Relaxed surfaces of TaSe2 (P-6m2)

Miller indices refer to the conventional cell with roughly a = 3.5 Å, c = 26.9 Å. A slab's termination, or an adsorbate's site, needn't be the most stable one. Unless it was free, the lattice is the bulk crystal's, which may come from another functional.

A (0001) slab (8 Se and 4 Ta atoms), relaxed in RPBE with the first 8 atoms held:
12
Lattice="3.4446 0 0 -1.7223 2.9831 0 0 0 37.4568" pbc="T T F"
Se 0 1.989 10.814
Se 1.722 0.994 13.81
Ta 0 0 15.489
Se 1.722 0.994 17.174
Se 0 0 20.225
Ta 0 1.989 21.908
Se 0 0 23.592
Se 1.722 0.994 26.643
Se 0 1.989 7.415
Ta 0 0 9.12
Ta 0 0 28.34
Se 1.722 0.994 30.041

A (0001) slab (8 Se and 4 Ta atoms), relaxed in RPBE with the first 9 atoms held:
12
Lattice="3.4446 0 0 -1.7223 2.9831 0 0 0 37.4568" pbc="T T F"
Se 0 1.989 6.165
Ta 0 0 7.87
Se 0 1.989 9.564
Se 1.722 0.994 12.56
Ta 0 0 14.239
Se 1.722 0.994 15.924
Se 0 0 18.975
Ta 0 1.989 20.658
Se 0 0 22.342
Se 1.722 0.994 27.523
Ta 0 0 29.22
Se 1.722 0.994 30.917

A (0001) slab (8 Se and 4 Ta atoms), relaxed in RPBE with the first 9 atoms held:
12
Lattice="3.4446 0 0 -1.7223 2.9831 0 0 0 37.4568" pbc="T T F"
Se 1.722 0.994 6.165
Ta 0 0 7.866
Se 1.722 0.994 9.564
Se 0 0 12.615
Ta 0 1.989 14.298
Se 0 0 15.982
Se 1.722 0.994 19.032
Ta 0 0 20.718
Se 1.722 0.994 22.397
Se 0 1.989 27.532
Ta 0 0 29.229
Se 0 1.989 30.926

A (0001) slab with N added as an adsorbate (1 N, 24 Se and 12 Ta atoms), relaxed in RPBE with the first 27 atoms held:
37
Lattice="0 5.9661 0 -5.1668 2.9831 0 0 0 37.4568" pbc="T T F"
Se -3.445 1.989 6.165
Se 0 1.989 6.165
Se -1.722 4.972 6.165
Ta 0 0 7.87
Ta -1.722 2.983 7.87
Ta -3.445 5.966 7.87
Se -3.445 1.989 9.564
Se 0 1.989 9.564
Se -1.722 4.972 9.564
Se -1.722 0.994 12.56
Se -3.445 3.977 12.56
Se 0 3.977 12.56
Ta 0 0 14.239
Ta -1.722 2.983 14.239
Ta -3.445 5.966 14.239
Se -1.722 0.994 15.924
Se -3.445 3.977 15.924
Se 0 3.977 15.924
Se 0 0 18.975
Se -1.722 2.983 18.975
Se -3.445 5.966 18.975
Ta -3.445 1.989 20.658
Ta 0 1.989 20.658
Ta -1.722 4.972 20.658
Se 0 0 22.342
Se -1.722 2.983 22.342
Se -3.445 5.966 22.342
Se -1.738 1.003 27.599
Se -3.429 3.986 27.599
Se 0 3.96 27.599
Ta 0 0 29.26
Ta -1.722 2.983 29.306
Ta -3.445 5.966 29.306
Se -1.821 1.051 31.097
Se 0 3.864 31.097
Se -3.346 4.034 31.097
N 0 0 31.366

A (0001) slab with N added as an adsorbate (1 N, 24 Se and 12 Ta atoms), relaxed in RPBE with the first 27 atoms held:
37
Lattice="0 5.9661 0 -5.1668 2.9831 0 0 0 37.4568" pbc="T T F"
Se -1.722 0.994 6.165
Se -3.445 3.977 6.165
Se 0 3.977 6.165
Ta 0 0 7.866
Ta -1.722 2.983 7.866
Ta -3.445 5.966 7.866
Se -1.722 0.994 9.564
Se -3.445 3.977 9.564
Se 0 3.977 9.564
Se 0 0 12.615
Se -1.722 2.983 12.615
Se -3.445 5.966 12.615
Ta -3.445 1.989 14.298
Ta 0 1.989 14.298
Ta -1.722 4.972 14.298
Se 0 0 15.982
Se -1.722 2.983 15.982
Se -3.445 5.966 15.982
Se -1.722 0.994 19.032
Se -3.445 3.977 19.032
Se 0 3.977 19.032
Ta 0 0 20.718
Ta -1.722 2.983 20.718
Ta -3.445 5.966 20.718
Se -1.722 0.994 22.397
Se -3.445 3.977 22.397
Se 0 3.977 22.397
Se -3.417 1.986 27.394
Se -5.155 4.997 27.394
Se -1.726 4.97 27.393
Ta -5.156 2.99 29.052
Ta -1.71 2.991 29.102
Ta -3.432 5.973 29.102
Se -3.337 1.939 30.89
Se -1.805 4.924 30.892
Se -5.156 5.09 30.89
N -5.157 2.989 31.158

A (0001) slab with N added as an adsorbate (1 N, 24 Se and 12 Ta atoms), relaxed in RPBE with the first 27 atoms held:
37
Lattice="0 5.9661 0 -5.1668 2.9831 0 0 0 37.4568" pbc="T T F"
Se -1.722 0.994 6.165
Se -3.445 3.977 6.165
Se 0 3.977 6.165
Ta 0 0 7.866
Ta -1.722 2.983 7.866
Ta -3.445 5.966 7.866
Se -1.722 0.994 9.564
Se -3.445 3.977 9.564
Se 0 3.977 9.564
Se 0 0 12.615
Se -1.722 2.983 12.615
Se -3.445 5.966 12.615
Ta -3.445 1.989 14.298
Ta 0 1.989 14.298
Ta -1.722 4.972 14.298
Se 0 0 15.982
Se -1.722 2.983 15.982
Se -3.445 5.966 15.982
Se -1.722 0.994 19.032
Se -3.445 3.977 19.032
Se 0 3.977 19.032
Ta 0 0 20.718
Ta -1.722 2.983 20.718
Ta -3.445 5.966 20.718
Se -1.722 0.994 22.397
Se -3.445 3.977 22.397
Se 0 3.977 22.397
Se -3.53 2.038 27.668
Se -1.722 4.873 27.668
Se -5.081 5.021 27.668
N -1.722 0.994 29.429
Ta -5.109 2.95 29.453
Ta -1.722 3.05 29.453
Ta -3.502 5.933 29.453
Se -3.521 2.033 31.241
Se -1.722 4.883 31.241
Se -5.09 5.016 31.241

A (0001) slab with H added as an adsorbate (1 H, 24 Se and 12 Ta atoms), relaxed in r2SCAN with the first 27 atoms held:
37
Lattice="0 5.9661 0 -5.1668 2.9831 0 0 0 37.4059" pbc="T T F"
Se -1.722 0.994 6.187
Se -3.445 3.977 6.187
Se 0 3.977 6.187
Ta 0 0 7.854
Ta -1.722 2.983 7.854
Ta -3.445 5.966 7.854
Se -1.722 0.994 9.518
Se -3.445 3.977 9.518
Se 0 3.977 9.518
Se 0 0 12.611
Se -1.722 2.983 12.611
Se -3.445 5.966 12.611
Ta -3.445 1.989 14.272
Ta 0 1.989 14.272
Ta -1.722 4.972 14.272
Se 0 0 15.932
Se -1.722 2.983 15.932
Se -3.445 5.966 15.932
Se -1.722 0.994 19.025
Se -3.445 3.977 19.025
Se 0 3.977 19.025
Ta 0 0 20.688
Ta -1.722 2.983 20.688
Ta -3.445 5.966 20.688
Se -1.722 0.994 22.343
Se -3.445 3.977 22.343
Se 0 3.977 22.343
Se -3.458 1.997 25.71
Se -0.029 1.982 25.704
Se -1.731 5.001 25.704
Ta -5.157 2.977 27.381
Ta -1.744 3.029 27.355
Ta -3.495 5.962 27.355
Se -0.02 2.038 29.045
Se -1.775 4.965 29.045
Se -3.336 1.926 29.095
H -4.817 2.781 29.218

A (0001) slab with H added as an adsorbate (1 H, 24 Se and 12 Ta atoms), relaxed in r2SCAN with the first 27 atoms held:
37
Lattice="0 5.9661 0 -5.1668 2.9831 0 0 0 37.4059" pbc="T T F"
Se -3.445 1.989 6.185
Se 0 1.989 6.185
Se -1.722 4.972 6.185
Ta 0 0 7.855
Ta -1.722 2.983 7.855
Ta -3.445 5.966 7.855
Se -3.445 1.989 9.516
Se 0 1.989 9.516
Se -1.722 4.972 9.516
Se -1.722 0.994 12.563
Se -3.445 3.977 12.563
Se 0 3.977 12.563
Ta 0 0 14.218
Ta -1.722 2.983 14.218
Ta -3.445 5.966 14.218
Se -1.722 0.994 15.88
Se -3.445 3.977 15.88
Se 0 3.977 15.88
Se 0 0 18.974
Se -1.722 2.983 18.974
Se -3.445 5.966 18.974
Ta -3.445 1.989 20.634
Ta 0 1.989 20.634
Ta -1.722 4.972 20.634
Se 0 0 22.295
Se -1.722 2.983 22.295
Se -3.445 5.966 22.295
Se -1.685 1.023 25.675
Se -3.401 3.995 25.675
Se -5.146 6.973 25.676
Ta -5.123 3 27.323
Ta -3.408 5.995 27.323
Ta -1.698 2.997 27.369
Se -3.484 4.038 29.021
Se -1.689 6.896 29.021
Se -5.075 7.014 29.016
H -1.742 2.972 29.17

A (0001) slab with H added as an adsorbate (1 H, 24 Se and 12 Ta atoms), relaxed in r2SCAN with the first 27 atoms held:
37
Lattice="0 5.9661 0 -5.1668 2.9831 0 0 0 37.4059" pbc="T T F"
Se -3.445 1.989 6.185
Se 0 1.989 6.185
Se -1.722 4.972 6.185
Ta 0 0 7.855
Ta -1.722 2.983 7.855
Ta -3.445 5.966 7.855
Se -3.445 1.989 9.516
Se 0 1.989 9.516
Se -1.722 4.972 9.516
Se -1.722 0.994 12.563
Se -3.445 3.977 12.563
Se 0 3.977 12.563
Ta 0 0 14.218
Ta -1.722 2.983 14.218
Ta -3.445 5.966 14.218
Se -1.722 0.994 15.88
Se -3.445 3.977 15.88
Se 0 3.977 15.88
Se 0 0 18.974
Se -1.722 2.983 18.974
Se -3.445 5.966 18.974
Ta -3.445 1.989 20.634
Ta 0 1.989 20.634
Ta -1.722 4.972 20.634
Se 0 0 22.295
Se -1.722 2.983 22.295
Se -3.445 5.966 22.295
Se -1.678 0.969 25.718
Se -3.445 4.029 25.718
Se -0.044 3.952 25.718
H -3.445 1.989 27.399
Ta -5.11 2.95 27.4
Ta -1.779 2.95 27.4
Ta -3.445 6.031 27.4
Se -1.678 0.969 29.084
Se -3.445 4.028 29.084
Se -0.044 3.952 29.084

A (0001) slab with N added as an adsorbate (1 N, 24 Se and 12 Ta atoms), relaxed in r2SCAN with the first 27 atoms held:
37
Lattice="0 5.9661 0 -5.1668 2.9831 0 0 0 37.4059" pbc="T T F"
Se -3.445 1.989 6.185
Se 0 1.989 6.185
Se -1.722 4.972 6.185
Ta 0 0 7.855
Ta -1.722 2.983 7.855
Ta -3.445 5.966 7.855
Se -3.445 1.989 9.516
Se 0 1.989 9.516
Se -1.722 4.972 9.516
Se -1.722 0.994 12.563
Se -3.445 3.977 12.563
Se 0 3.977 12.563
Ta 0 0 14.218
Ta -1.722 2.983 14.218
Ta -3.445 5.966 14.218
Se -1.722 0.994 15.88
Se -3.445 3.977 15.88
Se 0 3.977 15.88
Se 0 0 18.974
Se -1.722 2.983 18.974
Se -3.445 5.966 18.974
Ta -3.445 1.989 20.634
Ta 0 1.989 20.634
Ta -1.722 4.972 20.634
Se 0 0 22.295
Se -1.722 2.983 22.295
Se -3.445 5.966 22.295
Se -1.761 1.019 25.725
Se -3.438 4.001 25.724
Se -0.015 3.962 25.724
Ta -0.016 0.011 27.335
Ta -1.738 2.995 27.405
Ta -3.46 5.977 27.405
Se -1.824 1.056 29.16
Se -0.014 3.889 29.161
Se -3.375 4.037 29.163
N -0.01 0.012 29.404

A (0001) slab with N added as an adsorbate (1 N, 24 Se and 12 Ta atoms), relaxed in r2SCAN with the first 27 atoms held:
37
Lattice="0 5.9661 0 -5.1668 2.9831 0 0 0 37.4059" pbc="T T F"
Se -1.722 0.994 6.187
Se -3.445 3.977 6.187
Se 0 3.977 6.187
Ta 0 0 7.854
Ta -1.722 2.983 7.854
Ta -3.445 5.966 7.854
Se -1.722 0.994 9.518
Se -3.445 3.977 9.518
Se 0 3.977 9.518
Se 0 0 12.611
Se -1.722 2.983 12.611
Se -3.445 5.966 12.611
Ta -3.445 1.989 14.272
Ta 0 1.989 14.272
Ta -1.722 4.972 14.272
Se 0 0 15.932
Se -1.722 2.983 15.932
Se -3.445 5.966 15.932
Se -1.722 0.994 19.025
Se -3.445 3.977 19.025
Se 0 3.977 19.025
Ta 0 0 20.688
Ta -1.722 2.983 20.688
Ta -3.445 5.966 20.688
Se -1.722 0.994 22.343
Se -3.445 3.977 22.343
Se 0 3.977 22.343
Se -3.404 1.987 25.761
Se -5.148 5.008 25.761
Se -1.726 4.97 25.764
Ta -5.148 2.994 27.373
Ta -1.703 2.993 27.44
Ta -3.426 5.978 27.44
Se -3.339 1.949 29.196
Se -1.792 4.932 29.2
Se -5.149 5.083 29.196
N -5.158 2.988 29.444

A (0001) slab with N added as an adsorbate (1 N, 24 Se and 12 Ta atoms), relaxed in r2SCAN with the first 27 atoms held:
37
Lattice="0 5.9661 0 -5.1668 2.9831 0 0 0 37.4059" pbc="T T F"
Se -3.445 1.989 6.185
Se 0 1.989 6.185
Se -1.722 4.972 6.185
Ta 0 0 7.855
Ta -1.722 2.983 7.855
Ta -3.445 5.966 7.855
Se -3.445 1.989 9.516
Se 0 1.989 9.516
Se -1.722 4.972 9.516
Se -1.722 0.994 12.563
Se -3.445 3.977 12.563
Se 0 3.977 12.563
Ta 0 0 14.218
Ta -1.722 2.983 14.218
Ta -3.445 5.966 14.218
Se -1.722 0.994 15.88
Se -3.445 3.977 15.88
Se 0 3.977 15.88
Se 0 0 18.974
Se -1.722 2.983 18.974
Se -3.445 5.966 18.974
Ta -3.445 1.989 20.634
Ta 0 1.989 20.634
Ta -1.722 4.972 20.634
Se 0 0 22.295
Se -1.722 2.983 22.295
Se -3.445 5.966 22.295
Se -1.637 0.945 25.601
Se -0.085 3.928 25.601
Se -3.445 4.076 25.601
Ta -0.035 0.02 27.343
N -3.445 1.989 27.335
Ta -1.688 3.003 27.343
Ta -3.445 5.926 27.343
Se -1.638 0.946 29.085
Se -0.084 3.929 29.085
Se -3.445 4.075 29.085

A (0001) slab with H added as an adsorbate (1 H, 24 Se and 12 Ta atoms), relaxed in RPBE with the first 27 atoms held:
37
Lattice="0 5.9661 0 -5.1668 2.9831 0 0 0 37.4568" pbc="T T F"
Se -3.445 1.989 6.165
Se 0 1.989 6.165
Se -1.722 4.972 6.165
Ta 0 0 7.87
Ta -1.722 2.983 7.87
Ta -3.445 5.966 7.87
Se -3.445 1.989 9.564
Se 0 1.989 9.564
Se -1.722 4.972 9.564
Se -1.722 0.994 12.56
Se -3.445 3.977 12.56
Se 0 3.977 12.56
Ta 0 0 14.239
Ta -1.722 2.983 14.239
Ta -3.445 5.966 14.239
Se -1.722 0.994 15.924
Se -3.445 3.977 15.924
Se 0 3.977 15.924
Se 0 0 18.975
Se -1.722 2.983 18.975
Se -3.445 5.966 18.975
Ta -3.445 1.989 20.658
Ta 0 1.989 20.658
Ta -1.722 4.972 20.658
Se 0 0 22.342
Se -1.722 2.983 22.342
Se -3.445 5.966 22.342
Se -1.161 1.384 27.426
Se -2.895 4.383 27.431
Se -4.626 7.385 27.425
Ta -4.593 3.403 29.148
Ta -1.174 3.359 29.11
Ta -2.923 6.386 29.11
Se -1.218 1.424 30.835
Se -4.619 7.315 30.835
Se -2.771 4.455 30.874
H -4.305 3.564 30.989

A (0001) slab with H added as an adsorbate (1 H, 24 Se and 12 Ta atoms), relaxed in RPBE with the first 27 atoms held:
37
Lattice="0 5.9661 0 -5.1668 2.9831 0 0 0 37.4568" pbc="T T F"
Se -1.722 0.994 6.165
Se -3.445 3.977 6.165
Se 0 3.977 6.165
Ta 0 0 7.866
Ta -1.722 2.983 7.866
Ta -3.445 5.966 7.866
Se -1.722 0.994 9.564
Se -3.445 3.977 9.564
Se 0 3.977 9.564
Se 0 0 12.615
Se -1.722 2.983 12.615
Se -3.445 5.966 12.615
Ta -3.445 1.989 14.298
Ta 0 1.989 14.298
Ta -1.722 4.972 14.298
Se 0 0 15.982
Se -1.722 2.983 15.982
Se -3.445 5.966 15.982
Se -1.722 0.994 19.032
Se -3.445 3.977 19.032
Se 0 3.977 19.032
Ta 0 0 20.718
Ta -1.722 2.983 20.718
Ta -3.445 5.966 20.718
Se -1.722 0.994 22.397
Se -3.445 3.977 22.397
Se 0 3.977 22.397
Se -4.945 4.771 27.497
Se -1.482 4.804 27.496
Se -3.213 7.771 27.501
Ta -1.494 2.832 29.182
Ta -3.244 5.768 29.182
Ta -4.912 8.75 29.216
Se -4.939 4.836 30.907
Se -1.535 4.766 30.907
Se -3.087 7.699 30.948
H -4.609 8.581 31.057

A (0001) slab with H added as an adsorbate (1 H, 24 Se and 12 Ta atoms), relaxed in RPBE with the first 27 atoms held:
37
Lattice="0 5.9661 0 -5.1668 2.9831 0 0 0 37.4568" pbc="T T F"
Se -3.445 1.989 6.165
Se 0 1.989 6.165
Se -1.722 4.972 6.165
Ta 0 0 7.87
Ta -1.722 2.983 7.87
Ta -3.445 5.966 7.87
Se -3.445 1.989 9.564
Se 0 1.989 9.564
Se -1.722 4.972 9.564
Se -1.722 0.994 12.56
Se -3.445 3.977 12.56
Se 0 3.977 12.56
Ta 0 0 14.239
Ta -1.722 2.983 14.239
Ta -3.445 5.966 14.239
Se -1.722 0.994 15.924
Se -3.445 3.977 15.924
Se 0 3.977 15.924
Se 0 0 18.975
Se -1.722 2.983 18.975
Se -3.445 5.966 18.975
Ta -3.445 1.989 20.658
Ta 0 1.989 20.658
Ta -1.722 4.972 20.658
Se 0 0 22.342
Se -1.722 2.983 22.342
Se -3.445 5.966 22.342
Se -1.681 0.971 27.595
Se -3.445 4.025 27.595
Se -0.041 3.954 27.595
H -3.445 1.989 29.309
Ta -5.115 2.953 29.311
Ta -1.774 2.953 29.311
Ta -3.445 6.026 29.311
Se -1.684 0.972 31.028
Se -3.445 4.021 31.028
Se -0.038 3.955 31.028

A (0001) slab (24 Se and 12 Ta atoms), relaxed in RPBE with the first 27 atoms held:
36
Lattice="0 5.9661 0 -5.1668 2.9831 0 0 0 37.4568" pbc="T T F"
Se -1.722 0.994 6.165
Se -3.445 3.977 6.165
Se 0 3.977 6.165
Ta 0 0 7.866
Ta -1.722 2.983 7.866
Ta -3.445 5.966 7.866
Se -1.722 0.994 9.564
Se -3.445 3.977 9.564
Se 0 3.977 9.564
Se 0 0 12.615
Se -1.722 2.983 12.615
Se -3.445 5.966 12.615
Ta -3.445 1.989 14.298
Ta 0 1.989 14.298
Ta -1.722 4.972 14.298
Se 0 0 15.982
Se -1.722 2.983 15.982
Se -3.445 5.966 15.982
Se -1.722 0.994 19.032
Se -3.445 3.977 19.032
Se 0 3.977 19.032
Ta 0 0 20.718
Ta -1.722 2.983 20.718
Ta -3.445 5.966 20.718
Se -1.722 0.994 22.397
Se -3.445 3.977 22.397
Se 0 3.977 22.397
Se -0.023 1.598 27.517
Se -1.743 4.586 27.517
Se -3.461 7.564 27.517
Ta -1.743 2.606 29.213
Ta -3.475 5.571 29.213
Ta -0.011 5.571 29.213
Se -0.023 1.597 30.91
Se -1.742 4.586 30.91
Se -3.462 7.565 30.909

A (0001) slab (24 Se and 12 Ta atoms), relaxed in RPBE with the first 27 atoms held:
36
Lattice="0 5.9661 0 -5.1668 2.9831 0 0 0 37.4568" pbc="T T F"
Se -3.445 1.989 6.165
Se 0 1.989 6.165
Se -1.722 4.972 6.165
Ta 0 0 7.87
Ta -1.722 2.983 7.87
Ta -3.445 5.966 7.87
Se -3.445 1.989 9.564
Se 0 1.989 9.564
Se -1.722 4.972 9.564
Se -1.722 0.994 12.56
Se -3.445 3.977 12.56
Se 0 3.977 12.56
Ta 0 0 14.239
Ta -1.722 2.983 14.239
Ta -3.445 5.966 14.239
Se -1.722 0.994 15.924
Se -3.445 3.977 15.924
Se 0 3.977 15.924
Se 0 0 18.975
Se -1.722 2.983 18.975
Se -3.445 5.966 18.975
Ta -3.445 1.989 20.658
Ta 0 1.989 20.658
Ta -1.722 4.972 20.658
Se 0 0 22.342
Se -1.722 2.983 22.342
Se -3.445 5.966 22.342
Se -1.121 1.046 27.466
Se -2.84 4.034 27.466
Se -4.568 7.017 27.465
Ta -4.555 3.043 29.161
Ta -1.12 3.026 29.162
Ta -2.853 6.026 29.162
Se -1.121 1.045 30.858
Se -2.841 4.034 30.858
Se -4.568 7.017 30.859

A (0001) slab with OH added as an adsorbate (1 H, 1 O, 24 Se and 12 Ta atoms), relaxed in RPBE with the first 27 atoms held:
38
Lattice="0 5.9661 0 -5.1668 2.9831 0 0 0 37.4568" pbc="T T F"
Se -3.445 1.989 6.165
Se 0 1.989 6.165
Se -1.722 4.972 6.165
Ta 0 0 7.87
Ta -1.722 2.983 7.87
Ta -3.445 5.966 7.87
Se -3.445 1.989 9.564
Se 0 1.989 9.564
Se -1.722 4.972 9.564
Se -1.722 0.994 12.56
Se -3.445 3.977 12.56
Se 0 3.977 12.56
Ta 0 0 14.239
Ta -1.722 2.983 14.239
Ta -3.445 5.966 14.239
Se -1.722 0.994 15.924
Se -3.445 3.977 15.924
Se 0 3.977 15.924
Se 0 0 18.975
Se -1.722 2.983 18.975
Se -3.445 5.966 18.975
Ta -3.445 1.989 20.658
Ta 0 1.989 20.658
Ta -1.722 4.972 20.658
Se 0 0 22.342
Se -1.722 2.983 22.342
Se -3.445 5.966 22.342
Se -0.002 3.948 27.513
Se -1.72 6.931 27.513
Se -3.445 3.953 27.686
Ta -1.625 2.895 29.246
Ta -0.097 5.878 29.246
Ta -3.445 6.064 29.248
Se -3.445 3.962 30.736
Se -0.005 3.953 30.994
Se -1.718 6.936 30.994
O -3.445 3.939 32.592
H -3.445 4.883 32.846

A (0001) slab with OH added as an adsorbate (1 H, 1 O, 24 Se and 12 Ta atoms), relaxed in RPBE with the first 27 atoms held:
38
Lattice="0 5.9661 0 -5.1668 2.9831 0 0 0 37.4568" pbc="T T F"
Se -1.722 0.994 6.165
Se -3.445 3.977 6.165
Se 0 3.977 6.165
Ta 0 0 7.866
Ta -1.722 2.983 7.866
Ta -3.445 5.966 7.866
Se -1.722 0.994 9.564
Se -3.445 3.977 9.564
Se 0 3.977 9.564
Se 0 0 12.615
Se -1.722 2.983 12.615
Se -3.445 5.966 12.615
Ta -3.445 1.989 14.298
Ta 0 1.989 14.298
Ta -1.722 4.972 14.298
Se 0 0 15.982
Se -1.722 2.983 15.982
Se -3.445 5.966 15.982
Se -1.722 0.994 19.032
Se -3.445 3.977 19.032
Se 0 3.977 19.032
Ta 0 0 20.718
Ta -1.722 2.983 20.718
Ta -3.445 5.966 20.718
Se -1.722 0.994 22.397
Se -3.445 3.977 22.397
Se 0 3.977 22.397
Se -5.166 5.026 27.398
Se -1.723 5.026 27.398
Se -3.445 2.039 27.573
Ta -0.101 0.113 29.13
Ta -1.621 3.096 29.13
Ta -3.445 5.898 29.138
Se -3.445 2.034 30.62
Se -0.002 2.04 30.879
Se -1.721 5.023 30.879
O -3.445 7.906 32.474
H -3.445 2.871 32.772

A (0001) slab (8 Se and 4 Ta atoms), relaxed in RPBE with the first 6 atoms held:
12
Lattice="3.4446 0 0 -1.7223 2.9831 0 0 0 37.4568" pbc="T T F"
Se 1.722 0.994 13.81
Ta 0 0 15.489
Se 1.722 0.994 17.174
Se 0 0 20.225
Ta 0 1.989 21.908
Se 0 0 23.592
Se 0 1.989 5.332
Ta 0 0 7.029
Se 0 1.989 8.726
Se 1.722 0.994 28.688
Ta 0 0 30.385
Se 1.722 0.994 32.082

A (0001) slab (8 Se and 4 Ta atoms), relaxed in RPBE with the first 6 atoms held:
12
Lattice="3.4446 0 0 -1.7223 2.9831 0 0 0 37.4568" pbc="T T F"
Se 0 1.989 4.082
Ta 0 0 5.779
Se 0 1.989 7.476
Se 1.722 0.994 12.56
Ta 0 0 14.239
Se 1.722 0.994 15.924
Se 0 0 21.083
Ta 0 1.989 22.78
Se 0 0 24.477
Se 1.722 0.994 29.696
Ta 0 0 31.393
Se 1.722 0.994 33.09

A (0001) slab with H added as an adsorbate (1 H, 32 Se and 16 Ta atoms), relaxed in RPBE with the first 24 atoms held:
49
Lattice="6.8891 0 0 -3.4446 5.9661 0 0 0 37.4568" pbc="T T F"
Se 0 1.989 4.082
Se 3.445 1.989 4.082
Se -1.722 4.972 4.082
Se 1.722 4.972 4.082
Ta 0 0 5.779
Ta 3.445 0 5.779
Ta -1.722 2.983 5.779
Ta 1.722 2.983 5.779
Se 0 1.989 7.476
Se 3.445 1.989 7.476
Se -1.722 4.972 7.476
Se 1.722 4.972 7.476
Se 1.722 0.994 12.56
Se 5.167 0.994 12.56
Se 0 3.977 12.56
Se 3.445 3.977 12.56
Ta 0 0 14.239
Ta 3.445 0 14.239
Ta -1.722 2.983 14.239
Ta 1.722 2.983 14.239
Se 1.722 0.994 15.924
Se 5.167 0.994 15.924
Se 0 3.977 15.924
Se 3.445 3.977 15.924
Se 0.048 0.036 21.1
Se 3.493 0.028 21.148
Se -1.667 3.007 21.1
Se 1.764 3.007 21.1
Ta 0.049 2.017 22.808
Ta 3.492 2.062 22.808
Ta -1.714 4.977 22.808
Ta 1.81 4.976 22.808
Se 0.048 0.036 24.517
Se 3.493 0.028 24.469
Se -1.667 3.007 24.517
Se 1.763 3.007 24.517
Se 1.787 1.013 29.503
Se 5.2 1.014 29.503
Se 0.048 4.024 29.503
Se 3.494 4.006 29.729
Ta 3.493 0.028 31.225
Ta 0.049 0.2 31.238
Ta -1.524 2.925 31.238
Ta 1.622 2.925 31.237
Se 3.493 4.005 32.728
Se 1.791 1.012 32.976
Se 5.196 1.011 32.976
Se 0.049 4.028 32.976
H 3.493 4.005 34.225

A (0001) slab with H added as an adsorbate (1 H, 32 Se and 16 Ta atoms), relaxed in RPBE with the first 24 atoms held:
49
Lattice="6.8891 0 0 -3.4446 5.9661 0 0 0 37.4568" pbc="T T F"
Se 0 1.989 4.082
Se 3.445 1.989 4.082
Se -1.722 4.972 4.082
Se 1.722 4.972 4.082
Ta 0 0 5.779
Ta 3.445 0 5.779
Ta -1.722 2.983 5.779
Ta 1.722 2.983 5.779
Se 0 1.989 7.476
Se 3.445 1.989 7.476
Se -1.722 4.972 7.476
Se 1.722 4.972 7.476
Se 1.722 0.994 12.56
Se 5.167 0.994 12.56
Se 0 3.977 12.56
Se 3.445 3.977 12.56
Ta 0 0 14.239
Ta 3.445 0 14.239
Ta -1.722 2.983 14.239
Ta 1.722 2.983 14.239
Se 1.722 0.994 15.924
Se 5.167 0.994 15.924
Se 0 3.977 15.924
Se 3.445 3.977 15.924
Se 0 0 21.089
Se 3.445 0 21.089
Se -1.722 2.983 21.089
Se 1.722 2.983 21.089
Ta 0 1.989 22.787
Ta 3.445 1.989 22.787
Ta -1.722 4.972 22.787
Ta 1.722 4.972 22.787
Se 0 0 24.485
Se 3.445 0 24.485
Se -1.722 2.983 24.485
Se 1.722 2.983 24.485
Se 1.75 0.979 29.7
Se 5.139 0.979 29.7
Se 0 4.009 29.7
Se 3.445 3.977 29.768
Ta 3.445 0 31.428
Ta 0 0.058 31.428
H 0 1.989 31.43
Ta -1.672 2.954 31.428
Ta 1.672 2.954 31.428
Se 3.445 3.977 33.089
Se 1.75 0.978 33.157
Se 5.139 0.978 33.157
Se 0 4.009 33.157

A (0001) slab (32 Se and 16 Ta atoms), relaxed in RPBE with the first 24 atoms held:
48
Lattice="6.8891 0 0 -3.4446 5.9661 0 0 0 37.4568" pbc="T T F"
Se 0 1.989 4.082
Se 3.445 1.989 4.082
Se -1.722 4.972 4.082
Se 1.722 4.972 4.082
Ta 0 0 5.779
Ta 3.445 0 5.779
Ta -1.722 2.983 5.779
Ta 1.722 2.983 5.779
Se 0 1.989 7.476
Se 3.445 1.989 7.476
Se -1.722 4.972 7.476
Se 1.722 4.972 7.476
Se 1.722 0.994 12.56
Se 5.167 0.994 12.56
Se 0 3.977 12.56
Se 3.445 3.977 12.56
Ta 0 0 14.239
Ta 3.445 0 14.239
Ta -1.722 2.983 14.239
Ta 1.722 2.983 14.239
Se 1.722 0.994 15.924
Se 5.167 0.994 15.924
Se 0 3.977 15.924
Se 3.445 3.977 15.924
Se 0.048 0.03 21.101
Se 3.493 0.028 21.115
Se -1.672 3.01 21.101
Se 1.768 3.01 21.102
Ta 0.048 2.016 22.803
Ta 3.494 2.03 22.802
Ta -1.686 4.993 22.802
Ta 1.782 4.994 22.802
Se 0.048 0.03 24.504
Se 3.493 0.028 24.489
Se -1.672 3.01 24.504
Se 1.768 3.01 24.503
Se 1.772 1.022 29.543
Se 5.215 1.022 29.543
Se 0.049 4.007 29.543
Se 3.494 4.006 29.548
Ta 0.049 0.034 31.242
Ta 3.493 0.028 31.242
Ta -1.669 3.009 31.242
Ta 1.767 3.009 31.242
Se 1.772 1.022 32.941
Se 5.214 1.022 32.941
Se 0.049 4.007 32.941
Se 3.494 4.006 32.935

A (0001) slab (32 Se and 16 Ta atoms), relaxed in RPBE with the first 24 atoms held:
48
Lattice="6.8891 0 0 -3.4446 5.9661 0 0 0 37.4568" pbc="T T F"
Se 1.722 0.994 4.125
Se 5.167 0.994 4.125
Se 0 3.977 4.125
Se 3.445 3.977 4.125
Ta 0 0 5.822
Ta 3.445 0 5.822
Ta -1.722 2.983 5.822
Ta 1.722 2.983 5.822
Se 1.722 0.994 7.519
Se 5.167 0.994 7.519
Se 0 3.977 7.519
Se 3.445 3.977 7.519
Se 0 0 12.615
Se 3.445 0 12.615
Se -1.722 2.983 12.615
Se 1.722 2.983 12.615
Ta 0 1.989 14.298
Ta 3.445 1.989 14.298
Ta -1.722 4.972 14.298
Ta 1.722 4.972 14.298
Se 0 0 15.982
Se 3.445 0 15.982
Se -1.722 2.983 15.982
Se 1.722 2.983 15.982
Se 1.646 0.944 21.125
Se 5.08 0.944 21.122
Se -0.082 3.937 21.125
Se 3.364 3.931 21.161
Ta 1.612 2.919 22.831
Ta 5.115 2.916 22.831
Ta -0.079 5.92 22.831
Ta 3.361 5.954 22.831
Se 1.646 0.944 24.537
Se 5.08 0.944 24.54
Se -0.082 3.936 24.537
Se 3.364 3.931 24.501
Se -0.062 1.953 29.66
Se 3.372 1.952 29.66
Se -1.79 4.932 29.696
Se 1.654 4.927 29.66
Ta 1.655 2.944 31.367
Ta 5.099 2.91 31.367
Ta -0.04 5.943 31.366
Ta 3.348 5.944 31.367
Se -1.791 4.932 33.038
Se -0.062 1.953 33.073
Se 3.372 1.952 33.074
Se 1.654 4.927 33.074
